Relaxed structures: Cmce FeSi2(110) on I41/amd BaCu2O2(112)

1 cell of FeSi2(110) on 1 of BaCu2O2(112), with [1-10] along [11-1]; the film is strained by +4.0% and +3.2% in the plane and −1.6% along its normal. The learned potential PET-MAD placed the film on the substrate, for up to three pairs of terminations. DFT then relaxed up to 6 Å on each side of the interface, with the rest of the substrate held and the rest of the film rigid, and the same atoms of each slab alone.

The interface (12 Ba, 24 Cu, 32 Fe, 24 O and 64 Si atoms), relaxed in r2SCAN+rVV10:
156
Lattice="6.4295 0 0 0 8.0507 0 0 0 56" pbc="T T F"
O 2.097 3.774 7.026
Cu 0.6 4.772 6.967
O 5.758 6.007 7.108
Ba 3.591 5.542 8.125
Cu 1.831 2.728 8.443
Ba 0.251 7.869 8.394
Cu 6.06 3.548 8.696
Cu 3.141 0.823 10.028
O 1.629 1.827 10.012
O 4.842 3.99 10.037
O 4.72 7.975 10.003
O 1.451 6.064 10.082
Cu 6.22 5.235 10.414
Ba 2.744 4.033 11.528
Cu 4.451 6.958 11.511
Ba 5.963 1.958 11.559
Cu 1.253 7.082 11.569
O 0.904 0 13.07
Cu 2.431 1.006 13.135
Cu 5.646 5.032 13.135
O 4.119 6.038 13.07
O 3.958 2.013 13.2
O 0.743 4.025 13.2
Ba 5.298 0 14.704
Cu 0.476 3.019 14.704
Cu 3.691 3.019 14.704
Ba 2.084 6.038 14.704
O 0.21 2.013 16.209
O 3.425 4.025 16.209
O 3.263 0 16.339
Cu 1.737 1.006 16.274
Cu 4.951 5.032 16.274
O 0.048 6.038 16.339
Ba 4.604 2.013 17.843
Ba 1.389 4.025 17.843
Cu 2.997 7.044 17.843
Cu 6.211 7.044 17.843
O 5.945 0 19.348
O 2.73 6.038 19.348
Cu 1.042 1.006 19.413
Cu 4.257 5.032 19.413
O 2.569 2.013 19.477
O 5.783 4.025 19.477
Cu 5.587 2.973 20.936
Cu 2.352 3.049 20.962
Ba 0.644 6.027 21.001
Ba 3.917 8.018 20.988
O 5.321 1.905 22.351
Cu 0.396 0.917 22.537
O 2.092 4.065 22.453
O 1.85 7.878 22.566
Cu 3.538 5.133 22.71
O 4.977 6.201 22.915
Ba 3.328 1.928 24.002
Ba 0.176 4.256 24.181
Cu 1.92 7.208 24.316
Cu 4.472 6.841 24.666
O 5.56 2.247 25.187
Cu 6.382 0.142 25.531
O 2.007 3.125 25.75
Si 2.111 7.525 26.549
Si 5.561 2.14 26.822
Si 5.334 6.165 26.752
Si 2.53 3.926 27.084
Fe 4.242 0.121 27.178
Fe 1.494 1.667 27.28
Fe 1.002 5.7 27.686
Fe 4.735 4.198 27.816
Si 0.116 7.946 27.946
Si 3.315 6.085 28.07
Si 3.577 2.046 28.324
Si 0.475 3.519 28.434
Si 1.397 1.321 29.54
Si 4.483 7.886 29.462
Si 1.594 5.322 29.843
Si 4.878 3.519 29.97
Fe 0.217 7.221 30.124
Fe 3.924 5.697 30.245
Fe 3.439 1.669 30.629
Fe 0.718 3.202 30.767
Si 2.49 7.545 30.887
Si 5.767 1.316 31.035
Si 5.98 5.33 31.337
Si 2.9 3.848 31.421
Si 0.472 7.591 32.423
Si 3.806 6.082 32.514
Si 4.036 2.071 32.822
Si 0.889 3.884 32.968
Fe 2.661 0.169 33.076
Fe 6.369 1.725 33.211
Fe 5.865 5.747 33.619
Fe 3.15 4.193 33.751
Si 4.92 7.907 33.858
Si 1.776 6.098 34.008
Si 2.001 2.054 34.314
Si 5.335 3.57 34.404
Si 2.927 7.879 35.402
Si 6.259 1.339 35.489
Si 0.057 5.348 35.797
Si 3.341 3.535 35.944
Fe 5.113 7.253 36.055
Fe 2.394 5.695 36.19
Fe 1.89 1.674 36.595
Fe 5.598 3.228 36.725
Si 0.942 7.562 36.836
Si 4.228 1.323 36.988
Si 4.451 5.365 37.289
Si 1.36 3.85 37.382
Si 5.376 7.591 38.377
Si 2.281 6.082 38.468
Si 2.511 2.071 38.776
Si 5.793 3.884 38.922
Fe 1.136 0.169 39.03
Fe 4.844 1.725 39.164
Fe 4.34 5.747 39.573
Fe 1.625 4.193 39.705
Si 3.395 7.907 39.811
Si 0.251 6.098 39.962
Si 0.476 2.054 40.268
Si 3.81 3.57 40.358
Si 4.734 1.339 41.443
Si 1.401 7.879 41.356
Si 4.961 5.348 41.751
Si 1.816 3.535 41.898
Fe 3.588 7.253 42.009
Fe 0.869 5.695 42.143
Fe 0.364 1.674 42.548
Fe 4.073 3.228 42.678
Si 5.847 7.562 42.79
Si 2.703 1.323 42.942
Si 2.926 5.365 43.243
Si 6.265 3.85 43.335
Si 3.851 7.591 44.331
Si 0.752 6.104 44.408
Si 0.975 2.081 44.718
Si 4.255 3.894 44.864
Fe 6.036 0.181 44.965
Fe 3.3 1.728 45.114
Fe 2.806 5.752 45.487
Fe 0.095 4.214 45.615
Si 1.849 7.918 45.762
Si 5.153 6.119 45.906
Si 5.349 2.068 46.184
Si 2.265 3.573 46.276
Si 6.248 7.933 47.31
Si 3.153 1.298 47.426
Si 3.409 5.434 47.685
Si 0.248 3.513 47.84
Fe 1.982 7.302 47.957
Fe 5.73 5.743 48.073
Fe 5.229 1.721 48.405
Fe 2.498 3.278 48.522
Si 4.289 7.574 48.772
Si 1.12 1.328 48.901
Si 1.375 5.314 49.026
Si 4.631 3.877 49.052

The strained slab of Cmce FeSi2(110) alone (32 Fe and 64 Si atoms), relaxed in r2SCAN+rVV10:
96
Lattice="6.4295 0 0 0 8.0507 0 0 0 35.84" pbc="T T F"
Si 5.352 6.154 6.803
Si 2.089 7.541 6.761
Si 5.623 2.089 6.908
Si 2.483 3.878 7.032
Fe 4.221 0.149 7.243
Fe 1.532 1.666 7.372
Fe 1.009 5.705 7.7
Fe 4.766 4.162 7.831
Si 0.058 7.952 7.941
Si 3.32 5.998 8.101
Si 3.587 2.109 8.356
Si 0.501 3.521 8.475
Si 4.474 7.888 9.503
Si 1.398 1.324 9.604
Si 1.599 5.326 9.872
Si 4.894 3.529 10.013
Fe 0.223 7.236 10.151
Fe 3.947 5.706 10.286
Fe 3.445 1.682 10.67
Fe 0.729 3.212 10.817
Si 2.5 7.549 10.923
Si 5.769 1.324 11.071
Si 5.994 5.343 11.379
Si 2.911 3.859 11.458
Si 0.479 7.598 12.463
Si 3.813 6.09 12.554
Si 4.042 2.078 12.862
Si 0.895 3.891 13.008
Fe 2.667 0.176 13.116
Fe 6.376 1.732 13.251
Fe 5.871 5.754 13.659
Fe 3.156 4.2 13.791
Si 4.926 7.914 13.898
Si 1.783 6.105 14.048
Si 2.007 2.061 14.354
Si 5.342 3.577 14.444
Si 2.933 7.886 15.442
Si 6.266 1.346 15.529
Si 0.064 5.355 15.837
Si 3.348 3.542 15.984
Fe 5.12 7.26 16.095
Fe 2.401 5.702 16.23
Fe 1.896 1.681 16.635
Fe 5.605 3.235 16.765
Si 0.949 7.569 16.876
Si 4.235 1.33 17.028
Si 4.458 5.372 17.33
Si 1.367 3.857 17.422
Si 5.383 7.598 18.417
Si 2.288 6.09 18.508
Si 2.517 2.078 18.816
Si 5.8 3.891 18.962
Fe 1.142 0.176 19.07
Fe 4.851 1.732 19.205
Fe 4.346 5.754 19.613
Fe 1.631 4.2 19.745
Si 3.401 7.914 19.852
Si 0.258 6.105 20.002
Si 0.482 2.061 20.308
Si 3.817 3.577 20.398
Si 1.408 7.886 21.396
Si 4.741 1.346 21.483
Si 4.968 5.355 21.791
Si 1.823 3.542 21.938
Fe 3.595 7.26 22.049
Fe 0.875 5.702 22.184
Fe 0.371 1.681 22.589
Fe 4.08 3.235 22.719
Si 5.853 7.569 22.83
Si 2.71 1.33 22.982
Si 2.933 5.372 23.283
Si 6.271 3.857 23.375
Si 0.759 6.111 24.448
Si 3.858 7.598 24.371
Si 0.981 2.088 24.759
Si 4.262 3.901 24.904
Fe 6.043 0.188 25.005
Fe 3.306 1.734 25.154
Fe 2.813 5.759 25.527
Fe 0.102 4.221 25.655
Si 1.855 7.925 25.802
Si 5.16 6.126 25.946
Si 5.356 2.075 26.224
Si 2.271 3.58 26.316
Si 6.255 7.94 27.35
Si 3.16 1.305 27.466
Si 3.416 5.441 27.725
Si 0.254 3.52 27.88
Fe 1.989 7.309 27.997
Fe 5.737 5.75 28.114
Fe 5.235 1.728 28.445
Fe 2.505 3.285 28.562
Si 4.296 7.581 28.812
Si 1.127 1.335 28.941
Si 4.638 3.884 29.092
Si 1.382 5.321 29.066
